Relaxed structures from a DFT study of Co substituting for Si at the coincidence interface of B20 CoSi(001) with bcc Ta(110)

They can include metastable forms and reference structures, such as a clean host or a free molecule. Learned potentials proposed many of the starting structures, and made any amorphous part.

A periodic cell (Co73Si71Ta60, net moment 0.3 μB), relaxed in r2SCAN with the first 39 atoms held:
204
Lattice="8.7644 0 0 -4.3822 13.1466 0 -0.8282 -0.6811 22.8936" pbc="T T T"
Ta 6.814 1.23 19.333
Ta 3.39 11.872 19.344
Ta 4.036 1.223 19.433
Ta 3.067 3.836 19.439
Ta -1.591 9.248 19.395
Ta 0.177 3.867 19.543
Ta 2.211 6.533 19.49
Ta -0.606 6.578 19.518
Ta 4.35 9.303 19.473
Ta -2.513 11.923 19.539
Ta 1.364 9.167 19.638
Ta 0.454 11.748 19.551
Ta 1.081 1.313 19.651
Ta 6.048 3.891 19.733
Ta 5.11 6.6 19.804
Co 3.717 -0.098 21.542
Co -0.499 -0.012 21.451
Si -1.279 2.252 21.52
Si 2.817 10.682 21.502
Si -1.36 10.786 21.539
Si 2.891 2.192 21.569
Co 3.928 4.419 21.622
Co 3.657 8.494 21.63
Co -0.564 8.584 21.593
Co -0.596 4.449 21.699
Si 6.008 -0.083 21.807
Si -1.608 6.481 21.771
Si 2.978 6.429 21.852
Si -2.849 8.643 21.866
Si 1.578 -0.127 22.225
Co 5.139 2.089 22.169
Si 1.641 4.307 22.166
Co -3.723 10.828 22.197
Co 0.769 2.182 22.435
Si 5.997 4.259 22.443
Co 0.708 6.452 22.447
Si 1.542 8.58 22.363
Co 0.722 10.879 22.38
Co 5.092 6.525 22.614
Co 8.12 1.817 0.708
Si -4.138 12.837 0.746
Co 3.775 1.852 0.768
Co -0.666 10.56 0.751
Co 3.751 10.604 0.79
Si 0.238 12.829 0.826
Si 4.674 4.038 0.856
Si 0.25 4.075 0.906
Co 3.755 6.14 0.938
Si 0.229 8.444 0.904
Co -0.639 6.229 0.952
Si 4.615 8.462 0.975
Si 1.618 1.85 1.623
Si 6.01 1.845 1.558
Si -2.776 10.636 1.583
Si 1.596 10.633 1.64
Co 6.868 3.971 1.741
Si 1.614 6.229 1.706
Co -1.907 12.762 1.658
Co 2.515 12.755 1.706
Co 2.522 3.97 1.755
Si 5.997 6.229 1.775
Co -1.878 8.388 1.818
Co 2.473 8.383 1.767
Co 0.306 0.533 2.949
Co 4.711 0.529 2.965
Si -0.558 2.649 3.041
Co 0.329 4.884 3.048
Co 4.702 4.869 3.048
Co 0.302 9.321 3.018
Co 4.705 9.323 3.035
Si -0.575 11.452 3.013
Si 3.828 11.454 3.034
Si 3.84 2.649 3.054
Si 3.811 7.046 3.097
Si -0.552 7.058 3.118
Si 2.464 0.472 3.837
Si 6.846 0.481 3.854
Co 1.589 2.686 3.916
Co 5.979 2.688 3.925
Si 2.468 4.821 3.901
Si 6.851 4.817 3.903
Si 2.446 9.247 3.879
Si -1.927 9.254 3.898
Co -2.795 11.496 3.897
Co 1.577 11.494 3.894
Co 1.593 7.08 3.95
Co 5.96 7.083 3.956
Co -0.583 1.776 5.208
Co 3.794 1.764 5.2
Co -0.588 6.135 5.209
Co 3.796 6.137 5.21
Si 0.281 8.406 5.247
Si 4.654 8.406 5.242
Co -0.58 10.572 5.181
Co 3.786 10.562 5.173
Si -4.098 12.8 5.239
Si 0.287 12.8 5.247
Si 0.29 3.992 5.274
Si 4.665 3.984 5.279
Si -2.725 10.593 6.024
Si 1.652 10.608 6.049
Si 1.665 1.813 6.084
Si 6.04 1.815 6.087
Co 6.92 3.935 6.15
Si 1.663 6.176 6.062
Si 6.043 6.17 6.069
Co -1.843 8.319 6.091
Co 2.525 8.352 6.1
Co -1.855 12.74 6.106
Co 2.53 12.739 6.115
Co 2.533 3.918 6.157
Co 4.74 9.256 7.346
Co 0.372 0.506 7.409
Co 4.728 0.5 7.425
Co 4.76 4.847 7.407
Co 0.358 4.868 7.403
Si 3.865 7.014 7.412
Co 0.356 9.264 7.364
Si -0.512 11.425 7.436
Si 3.846 11.395 7.426
Si -0.497 2.653 7.515
Si -0.53 6.976 7.482
Si 3.843 2.599 7.55
Co 1.627 7.002 8.241
Si -1.879 9.183 8.174
Si 2.477 9.24 8.219
Co -2.764 11.383 8.225
Si 2.523 0.4 8.301
Si 6.873 0.431 8.276
Si -1.846 4.806 8.307
Si 2.47 4.777 8.297
Co 6.025 7.026 8.263
Co 1.616 11.446 8.308
Co 5.997 2.64 8.354
Co 1.632 2.659 8.425
Co 3.85 6.092 9.496
Co 3.88 10.446 9.544
Co -0.55 10.463 9.52
Co -0.515 1.728 9.621
Si 0.398 8.355 9.607
Si -4.057 12.665 9.644
Si 4.756 8.32 9.698
Co 3.841 1.62 9.826
Si 4.701 3.938 9.782
Co -0.468 6.043 9.768
Si 0.319 12.601 10.002
Si 0.364 3.903 10.304
Co -1.724 8.233 10.329
Co 2.606 8.249 10.269
Si -2.68 10.298 10.348
Si 1.807 6.197 10.438
Si 5.964 6.172 10.397
Co -1.964 12.448 10.381
Co 2.656 12.632 10.403
Si 1.615 1.564 10.481
Si 6.186 1.687 10.503
Co 2.639 3.941 10.55
Co 6.822 3.955 10.455
Ta 1.691 10.423 10.85
Ta 0.021 0.295 12.335
Ta 4.072 5.464 12.314
Ta 0.221 7.993 12.314
Ta -0.872 10.608 12.318
Ta 4.897 2.845 12.442
Ta -4.064 10.807 12.43
Ta 5.814 0.032 12.546
Ta 2.963 0.213 12.507
Ta -0.927 2.759 12.511
Ta -2.809 8.122 12.493
Ta -1.722 5.393 12.574
Ta 3.074 8.117 12.571
Ta 2.013 2.811 12.668
Ta 1.079 5.342 12.652
Co 2.135 10.543 13.124
Ta 0.998 1.413 14.842
Ta 3.952 1.426 14.815
Ta 6.829 1.422 14.822
Ta 5.053 6.664 14.84
Ta -1.71 9.316 14.792
Ta -2.58 11.924 14.762
Ta 0.293 11.886 14.789
Ta 3.298 11.954 14.808
Ta 0.104 4.064 14.909
Ta 3.102 4.088 14.888
Ta 5.969 4.05 14.863
Ta -0.791 6.716 14.854
Ta 2.145 6.674 14.88
Ta 1.179 9.233 14.866
Ta 4.169 9.283 14.902
Ta 2.905 0.02 17.121
Ta 5.801 0.013 17.08
Ta 0.031 0.066 17.126
Ta -3.508 10.57 17.145
Ta -0.604 10.555 17.097
Ta -0.897 2.671 17.157
Ta 2.033 2.652 17.175
Ta 4.978 2.702 17.201
Ta 1.171 5.304 17.192
Ta 4.121 5.333 17.245
Ta -2.668 7.886 17.186
Ta 0.272 7.929 17.219
Ta 3.196 7.926 17.205
Ta 2.294 10.513 17.168
Ta -1.759 5.28 17.252

A periodic cell (Co72Si72Ta60), relaxed in r2SCAN with the first 39 atoms held:
204
Lattice="8.7644 0 0 -4.3822 13.1466 0 -0.8282 -0.6811 22.8936" pbc="T T T"
Ta 6.814 1.23 19.333
Ta 3.39 11.872 19.344
Ta 4.036 1.223 19.433
Ta 3.067 3.836 19.439
Ta -1.591 9.248 19.395
Ta 0.177 3.867 19.543
Ta 2.211 6.533 19.49
Ta -0.606 6.578 19.518
Ta 4.35 9.303 19.473
Ta -2.513 11.923 19.539
Ta 1.364 9.167 19.638
Ta 0.454 11.748 19.551
Ta 1.081 1.313 19.651
Ta 6.048 3.891 19.733
Ta 5.11 6.6 19.804
Co 3.717 -0.098 21.542
Co -0.499 -0.012 21.451
Si -1.279 2.252 21.52
Si 2.817 10.682 21.502
Si -1.36 10.786 21.539
Si 2.891 2.192 21.569
Co 3.928 4.419 21.622
Co 3.657 8.494 21.63
Co -0.564 8.584 21.593
Co -0.596 4.449 21.699
Si 6.008 -0.083 21.807
Si -1.608 6.481 21.771
Si 2.978 6.429 21.852
Si -2.849 8.643 21.866
Si 1.578 -0.127 22.225
Co 5.139 2.089 22.169
Si 1.641 4.307 22.166
Co -3.723 10.828 22.197
Co 0.769 2.182 22.435
Si 5.997 4.259 22.443
Co 0.708 6.452 22.447
Si 1.542 8.58 22.363
Co 0.722 10.879 22.38
Co 5.092 6.525 22.614
Co -0.635 1.834 0.705
Co -0.655 10.568 0.747
Si -4.14 12.844 0.741
Co 3.786 1.85 0.762
Co 3.767 10.599 0.786
Si 0.257 12.831 0.829
Si 4.678 4.039 0.855
Si 0.26 4.077 0.906
Co 3.764 6.144 0.935
Co -0.625 6.228 0.948
Si 0.231 8.448 0.904
Si 4.633 8.466 0.976
Si 6.024 1.842 1.551
Si 1.627 1.858 1.616
Si -2.765 10.632 1.574
Si 1.612 10.645 1.633
Co -1.898 12.765 1.647
Co 6.873 3.978 1.738
Si 1.623 6.228 1.703
Co 2.523 12.767 1.696
Co 2.528 3.979 1.751
Si 6.01 6.237 1.77
Co -1.867 8.394 1.812
Co 2.483 8.384 1.758
Co 0.329 0.539 2.944
Co 4.714 0.54 2.959
Si -0.543 2.655 3.028
Si 3.85 2.659 3.044
Co 0.335 4.892 3.047
Co 4.717 4.877 3.043
Co 0.322 9.327 3.012
Co 4.71 9.33 3.03
Si -0.561 11.458 3.002
Si 3.839 11.466 3.015
Si -0.543 7.066 3.111
Si 3.825 7.053 3.091
Si 2.478 0.484 3.824
Si 6.86 0.491 3.832
Co 1.602 2.698 3.91
Co 5.991 2.698 3.911
Si 2.48 4.83 3.891
Si 6.865 4.826 3.898
Co 1.604 7.087 3.939
Si -1.915 9.259 3.881
Si 2.459 9.256 3.867
Co -2.781 11.502 3.879
Co 1.591 11.501 3.886
Co 5.976 7.083 3.953
Co -0.569 1.788 5.192
Co 3.808 1.78 5.19
Co -0.571 6.149 5.204
Co 3.808 6.145 5.201
Si 0.295 8.414 5.237
Si 4.67 8.414 5.224
Co -0.569 10.576 5.165
Co 3.802 10.576 5.154
Si -4.08 12.815 5.216
Si 0.302 12.813 5.228
Si 0.303 4.004 5.272
Si 4.681 3.997 5.274
Si -2.708 10.606 6.003
Si 1.666 10.62 6.029
Si 1.68 1.832 6.074
Si 6.06 1.833 6.07
Co 2.549 3.936 6.147
Co 6.934 3.95 6.14
Si 1.676 6.186 6.056
Si 6.059 6.18 6.064
Co -1.829 8.326 6.081
Co 2.544 8.358 6.077
Co -1.837 12.754 6.082
Co 2.547 12.757 6.082
Co 0.368 9.267 7.347
Co 4.76 9.269 7.317
Co 0.388 0.517 7.38
Co 4.752 0.515 7.394
Co 0.373 4.881 7.397
Co 4.778 4.86 7.401
Si 3.885 7.025 7.405
Si -0.494 11.44 7.407
Si 3.877 11.424 7.386
Si 3.87 2.624 7.529
Si -0.478 2.669 7.508
Si -0.511 6.987 7.479
Si 6.909 0.46 8.243
Co 1.654 7.017 8.236
Si -1.874 9.203 8.162
Si 2.501 9.259 8.168
Co -2.741 11.408 8.201
Si 2.54 0.424 8.265
Co 6.03 2.655 8.337
Si -1.827 4.822 8.305
Si 2.49 4.793 8.291
Co -2.719 7.043 8.257
Co 1.647 11.478 8.258
Co 1.643 2.687 8.394
Co 3.867 6.111 9.496
Co -0.55 10.483 9.482
Co 3.921 10.466 9.474
Co -0.488 1.746 9.629
Si 0.391 8.337 9.595
Si -4.012 12.69 9.625
Co 3.879 1.653 9.733
Si 4.787 8.354 9.672
Si 4.715 3.944 9.761
Co -0.46 6.06 9.78
Si 0.353 12.662 9.946
Co 2.637 8.282 10.215
Si 0.378 3.923 10.27
Co -1.721 8.265 10.338
Si 1.681 1.605 10.439
Si 1.827 6.22 10.438
Si 5.975 6.2 10.398
Si -2.665 10.344 10.386
Co -1.908 12.48 10.353
Co 2.699 12.651 10.357
Si 6.186 1.673 10.489
Co 2.656 3.957 10.548
Co 6.827 3.967 10.457
Ta 1.673 10.443 10.654
Ta 4.379 10.826 12.249
Ta 0.117 0.328 12.302
Ta 4.088 5.432 12.312
Ta 0.245 8.03 12.342
Ta -0.766 10.675 12.323
Ta 4.911 2.822 12.435
Ta 5.923 -0.081 12.532
Ta 3.044 0.263 12.469
Ta -0.934 2.751 12.496
Ta 3.069 8.04 12.524
Ta -2.81 8.194 12.491
Ta 1.07 5.349 12.638
Ta -1.726 5.392 12.569
Ta 2.016 2.82 12.666
Si 1.918 10.46 13.12
Ta -2.569 11.914 14.697
Ta 1.03 1.397 14.841
Ta 3.977 1.406 14.819
Ta 6.856 1.414 14.817
Ta 5.052 6.674 14.841
Ta -1.73 9.298 14.831
Ta 4.103 9.299 14.842
Ta 0.34 11.858 14.828
Ta 3.331 11.959 14.787
Ta 5.98 4.038 14.854
Ta 0.111 4.054 14.902
Ta 3.116 4.075 14.89
Ta 2.147 6.637 14.895
Ta -0.798 6.704 14.852
Ta 1.127 9.136 15.041
Ta 2.907 0.024 17.11
Ta 5.812 0.023 17.086
Ta 0.049 0.062 17.132
Ta -3.521 10.564 17.115
Ta -0.626 10.564 17.118
Ta 2.035 2.641 17.177
Ta -0.893 2.656 17.154
Ta 4.981 2.697 17.194
Ta -1.758 5.271 17.244
Ta 1.174 5.282 17.196
Ta 4.123 5.329 17.246
Ta -2.686 7.884 17.196
Ta 3.192 7.919 17.203
Ta 2.3 10.518 17.19
Ta 0.246 7.895 17.27

A periodic cell (Co73Si71Ta60, net moment 10.5 μB), relaxed in r2SCAN with the first 39 atoms held:
204
Lattice="8.7644 0 0 -4.3822 13.1466 0 -0.8282 -0.6811 22.8936" pbc="T T T"
Ta 6.814 1.23 19.333
Ta 3.39 11.872 19.344
Ta 4.036 1.223 19.433
Ta 3.067 3.836 19.439
Ta -1.591 9.248 19.395
Ta 0.177 3.867 19.543
Ta 2.211 6.533 19.49
Ta -0.606 6.578 19.518
Ta 4.35 9.303 19.473
Ta -2.513 11.923 19.539
Ta 1.364 9.167 19.638
Ta 0.454 11.748 19.551
Ta 1.081 1.313 19.651
Ta 6.048 3.891 19.733
Ta 5.11 6.6 19.804
Co 3.717 -0.098 21.542
Co -0.499 -0.012 21.451
Si -1.279 2.252 21.52
Si 2.817 10.682 21.502
Si -1.36 10.786 21.539
Si 2.891 2.192 21.569
Co 3.928 4.419 21.622
Co 3.657 8.494 21.63
Co -0.564 8.584 21.593
Co -0.596 4.449 21.699
Si 6.008 -0.083 21.807
Si -1.608 6.481 21.771
Si 2.978 6.429 21.852
Si -2.849 8.643 21.866
Si 1.578 -0.127 22.225
Co 5.139 2.089 22.169
Si 1.641 4.307 22.166
Co -3.723 10.828 22.197
Co 0.769 2.182 22.435
Si 5.997 4.259 22.443
Co 0.708 6.452 22.447
Si 1.542 8.58 22.363
Co 0.722 10.879 22.38
Co 5.092 6.525 22.614
Co 8.1 1.837 0.709
Co -0.69 10.574 0.748
Si -4.161 12.852 0.736
Co 3.748 1.873 0.77
Co 3.731 10.618 0.79
Si 0.22 12.843 0.82
Si 0.232 4.094 0.911
Si 4.656 4.058 0.859
Co 3.731 6.157 0.944
Si 0.208 8.456 0.901
Co -0.664 6.246 0.957
Si 4.596 8.473 0.974
Si 1.593 1.882 1.627
Si 5.987 1.876 1.557
Si -2.806 10.656 1.581
Si 1.572 10.655 1.638
Co -1.934 12.79 1.65
Si 1.584 6.257 1.717
Co 2.487 12.79 1.688
Co 2.496 4.007 1.757
Co 6.84 4.005 1.751
Si 5.971 6.255 1.789
Co -1.907 8.41 1.816
Co 2.445 8.404 1.768
Co 0.26 0.577 2.929
Co 4.663 0.578 2.946
Si -0.598 2.696 3.047
Co 0.258 9.351 3.01
Co 4.657 9.353 3.032
Si -0.617 11.486 2.996
Si 3.781 11.489 3.015
Si 3.798 2.697 3.058
Co 0.283 4.931 3.059
Co 4.651 4.916 3.058
Si -0.6 7.089 3.131
Si 3.768 7.08 3.115
Si 2.415 0.531 3.818
Si 6.799 0.539 3.832
Co 1.54 2.753 3.917
Co 5.925 2.753 3.929
Si 2.421 4.879 3.922
Si 6.8 4.871 3.923
Si -1.982 9.29 3.891
Si 2.396 9.283 3.873
Co -2.85 11.546 3.873
Co 1.528 11.541 3.876
Co 1.543 7.122 3.967
Co 5.912 7.122 3.978
Co 3.727 1.845 5.198
Co -0.652 1.853 5.208
Co -0.656 6.196 5.244
Si 0.21 8.451 5.247
Co -0.649 10.625 5.151
Co 3.718 10.614 5.152
Si -4.166 12.864 5.204
Si 0.225 12.874 5.204
Si 0.227 4.063 5.3
Si 4.607 4.063 5.314
Co 3.733 6.205 5.256
Si 4.591 8.456 5.253
Si -2.799 10.655 5.987
Si 1.583 10.66 6.011
Si 1.595 1.906 6.074
Si 5.976 1.898 6.078
Si 5.976 6.25 6.133
Si 1.592 6.254 6.114
Co -1.919 8.379 6.107
Co 2.454 8.4 6.115
Co -1.93 12.833 6.057
Co 2.461 12.806 6.065
Co 2.462 4.018 6.193
Co 6.845 4.027 6.184
Co 0.291 9.334 7.338
Co 4.652 9.352 7.331
Si -0.589 11.514 7.328
Co 0.282 0.587 7.356
Co 4.632 0.588 7.372
Si 3.747 11.459 7.402
Si -0.575 2.753 7.537
Co 0.275 4.958 7.452
Co 4.682 4.957 7.474
Si -0.631 7.056 7.53
Si 3.807 7.121 7.493
Si 3.76 2.697 7.551
Co -2.852 11.523 8.129
Si 6.77 0.504 8.206
Si -1.981 9.265 8.172
Si 2.437 9.3 8.212
Co 1.518 11.543 8.215
Si 2.437 0.522 8.256
Co 5.904 2.72 8.34
Co 1.519 7.14 8.327
Co 1.559 2.727 8.396
Si -1.906 4.877 8.394
Si 2.363 4.886 8.371
Co 5.926 7.171 8.398
Co -0.655 10.618 9.38
Co -0.66 1.72 9.559
Co 3.754 6.251 9.609
Co 3.731 10.555 9.613
Si -4.164 12.759 9.557
Si 0.216 8.491 9.667
Co 3.697 1.755 9.808
Si 4.598 4.03 9.756
Co -0.641 6.223 9.875
Si 0.204 12.777 9.888
Si -2.775 10.576 10.141
Si 4.628 8.479 10.258
Si 1.41 10.602 10.275
Co -2.034 12.612 10.32
Si 6.044 1.711 10.428
Co 0.279 4.012 10.375
Co 2.35 8.518 10.367
Co 2.499 12.648 10.37
Si 1.419 1.697 10.48
Co 6.657 3.963 10.523
Si 5.885 6.246 10.495
Si 1.717 6.321 10.513
Co -1.846 8.546 10.469
Co 2.576 4.027 10.573
Ta -0.612 10.512 12.208
Ta 0.04 -0.089 12.281
Ta -0.781 2.565 12.378
Ta 4.166 5.246 12.381
Ta 0.332 7.846 12.37
Ta 5.839 0.042 12.504
Ta 3.001 0.097 12.484
Ta 4.97 2.729 12.505
Ta 3.251 7.779 12.541
Ta -3.501 10.368 12.511
Ta 2.46 10.462 12.502
Ta -1.639 5.199 12.595
Ta -2.623 7.772 12.649
Ta 2.134 2.699 12.677
Ta 1.155 5.191 12.677
Ta 0.456 11.761 14.747
Ta 1.048 1.259 14.798
Ta 4.012 1.289 14.823
Ta 6.909 1.314 14.796
Ta 1.36 9.148 14.787
Ta -1.529 9.211 14.805
Ta -2.45 11.805 14.77
Ta 3.397 11.825 14.764
Ta 0.164 3.897 14.914
Ta 6.034 3.931 14.903
Ta 3.15 3.957 14.922
Ta 5.139 6.526 14.914
Ta -0.674 6.567 14.889
Ta 2.221 6.553 14.927
Ta 4.273 9.178 14.861
Ta 2.952 -0.054 17.117
Ta 0.06 -0.007 17.101
Ta 5.841 -0.042 17.075
Ta -0.855 2.589 17.149
Ta -3.443 10.509 17.134
Ta -0.527 10.516 17.105
Ta 2.364 10.476 17.137
Ta 2.063 2.569 17.177
Ta 5.011 2.633 17.207
Ta 1.197 5.247 17.204
Ta -2.602 7.84 17.205
Ta 0.335 7.903 17.201
Ta 3.257 7.878 17.213
Ta -1.712 5.215 17.273
Ta 4.162 5.28 17.279

A periodic cell (Co73Si71Ta60, net moment 8.7 μB), relaxed in r2SCAN with the first 39 atoms held:
204
Lattice="8.7644 0 0 -4.3822 13.1466 0 -0.8282 -0.6811 22.8936" pbc="T T T"
Ta 6.814 1.23 19.333
Ta 3.39 11.872 19.344
Ta 4.036 1.223 19.433
Ta 3.067 3.836 19.439
Ta -1.591 9.248 19.395
Ta 0.177 3.867 19.543
Ta 2.211 6.533 19.49
Ta -0.606 6.578 19.518
Ta 4.35 9.303 19.473
Ta -2.513 11.923 19.539
Ta 1.364 9.167 19.638
Ta 0.454 11.748 19.551
Ta 1.081 1.313 19.651
Ta 6.048 3.891 19.733
Ta 5.11 6.6 19.804
Co 3.717 -0.098 21.542
Co -0.499 -0.012 21.451
Si -1.279 2.252 21.52
Si 2.817 10.682 21.502
Si -1.36 10.786 21.539
Si 2.891 2.192 21.569
Co 3.928 4.419 21.622
Co 3.657 8.494 21.63
Co -0.564 8.584 21.593
Co -0.596 4.449 21.699
Si 6.008 -0.083 21.807
Si -1.608 6.481 21.771
Si 2.978 6.429 21.852
Si -2.849 8.643 21.866
Si 1.578 -0.127 22.225
Co 5.139 2.089 22.169
Si 1.641 4.307 22.166
Co -3.723 10.828 22.197
Co 0.769 2.182 22.435
Si 5.997 4.259 22.443
Co 0.708 6.452 22.447
Si 1.542 8.58 22.363
Co 0.722 10.879 22.38
Co 5.092 6.525 22.614
Co 8.1 1.835 0.708
Co -0.69 10.572 0.749
Si -4.162 12.849 0.737
Co 3.749 1.871 0.769
Co 3.731 10.617 0.792
Si 0.22 12.841 0.821
Si 0.233 4.092 0.91
Si 4.655 4.056 0.858
Co 3.731 6.156 0.943
Si 0.209 8.456 0.902
Co -0.663 6.246 0.957
Si 4.596 8.472 0.975
Si 1.593 1.878 1.627
Si 5.986 1.871 1.558
Si -2.805 10.654 1.582
Si 1.573 10.654 1.64
Co 6.841 4.001 1.748
Si 1.586 6.256 1.716
Co -1.934 12.786 1.651
Co 2.488 12.786 1.69
Co 2.497 4.004 1.755
Si 5.972 6.253 1.786
Co -1.906 8.409 1.816
Co 2.446 8.403 1.768
Co 0.261 0.571 2.931
Co 4.66 0.572 2.949
Si -0.597 2.692 3.044
Co 0.259 9.349 3.012
Co 4.66 9.351 3.034
Si -0.617 11.482 3.001
Si 3.781 11.486 3.02
Si 3.797 2.691 3.056
Co 0.284 4.928 3.056
Co 4.652 4.913 3.055
Si -0.596 7.088 3.13
Si 3.77 7.078 3.114
Si 2.413 0.524 3.821
Si 6.797 0.533 3.832
Co 1.541 2.746 3.916
Co 5.926 2.748 3.924
Si 2.422 4.876 3.918
Si 6.803 4.868 3.919
Si -1.98 9.286 3.895
Si 2.397 9.279 3.876
Co -2.849 11.54 3.881
Co 1.527 11.535 3.882
Co 1.545 7.121 3.968
Co 5.916 7.12 3.974
Co -0.653 1.847 5.203
Co 3.723 1.838 5.199
Co -0.649 6.194 5.241
Co -0.646 10.616 5.157
Co 3.72 10.605 5.157
Si -4.165 12.859 5.21
Si 0.222 12.867 5.21
Si 0.23 4.06 5.293
Si 4.604 4.055 5.299
Co 3.733 6.202 5.25
Si 0.217 8.449 5.255
Si 4.594 8.45 5.256
Si -2.797 10.646 5.999
Si 1.587 10.654 6.022
Si 1.592 1.897 6.079
Si 5.97 1.894 6.074
Si 1.602 6.249 6.114
Si 5.977 6.245 6.119
Co -1.917 8.376 6.112
Co 2.466 8.395 6.121
Co -1.931 12.824 6.067
Co 2.457 12.81 6.065
Co 2.461 4.004 6.182
Co 6.848 4.023 6.176
Co 4.657 9.342 7.348
Si -0.591 11.504 7.331
Co 0.272 0.589 7.36
Co 4.626 0.587 7.378
Co 4.676 4.936 7.444
Co 0.284 4.952 7.449
Co 0.302 9.325 7.355
Si 3.738 11.46 7.392
Si -0.584 2.735 7.512
Si -0.609 7.045 7.528
Si 3.822 7.122 7.514
Si 3.749 2.689 7.557
Co -2.882 11.508 8.146
Si 6.778 0.518 8.212
Si -1.983 9.218 8.199
Si 2.465 9.276 8.236
Co 1.516 11.558 8.214
Si 2.423 0.5 8.263
Co 5.907 2.721 8.329
Si 2.394 4.88 8.341
Co 1.541 7.118 8.334
Co 5.96 7.118 8.35
Co 1.529 2.748 8.43
Si -1.944 4.895 8.364
Co -0.661 10.619 9.374
Co -0.645 1.778 9.597
Co 3.774 6.169 9.583
Si 0.239 8.472 9.646
Co 3.697 10.612 9.599
Si -4.176 12.781 9.555
Co 3.685 1.74 9.796
Si 4.601 4.008 9.789
Co -0.6 6.135 9.851
Si 0.185 12.775 9.888
Si -2.781 10.47 10.126
Si 0.253 3.976 10.264
Co 4.624 8.508 10.341
Si 1.39 10.637 10.277
Co -2.061 12.537 10.34
Si 6.024 1.717 10.422
Co 2.301 8.57 10.406
Co 2.492 12.682 10.37
Si 1.459 1.609 10.494
Co 6.715 3.945 10.481
Si 1.769 6.352 10.517
Si 5.882 6.351 10.493
Co -1.737 8.514 10.516
Co 2.525 3.993 10.558
Ta -0.602 10.519 12.224
Ta 0.04 -0.101 12.289
Ta 4.157 5.261 12.349
Ta -0.841 2.533 12.432
Ta 0.358 7.857 12.363
Ta 5.827 0.04 12.504
Ta 2.993 0.097 12.489
Ta 4.936 2.738 12.492
Ta 3.279 7.796 12.544
Ta -3.492 10.362 12.503
Ta 2.478 10.462 12.499
Ta -1.639 5.191 12.558
Ta 2.085 2.697 12.67
Ta 1.14 5.213 12.658
Ta -2.573 7.784 12.68
Ta 1.039 1.269 14.804
Ta 4.001 1.299 14.826
Ta 6.893 1.314 14.809
Ta -1.519 9.227 14.825
Ta 1.371 9.159 14.796
Ta -2.449 11.814 14.781
Ta 0.455 11.767 14.752
Ta 3.401 11.826 14.77
Ta 0.152 3.909 14.902
Ta 6.022 3.933 14.89
Ta 3.14 3.964 14.907
Ta 5.134 6.527 14.908
Ta -0.682 6.574 14.87
Ta 2.217 6.564 14.911
Ta 4.282 9.183 14.865
Ta 0.061 -0.002 17.107
Ta 2.951 -0.044 17.12
Ta 5.842 -0.035 17.073
Ta -0.86 2.595 17.149
Ta -3.441 10.513 17.14
Ta -0.525 10.522 17.11
Ta 2.367 10.478 17.135
Ta 2.058 2.577 17.177
Ta 5.004 2.639 17.206
Ta 1.191 5.252 17.195
Ta -2.601 7.843 17.208
Ta 0.334 7.905 17.201
Ta 3.254 7.88 17.21
Ta -1.718 5.219 17.262
Ta 4.157 5.282 17.266
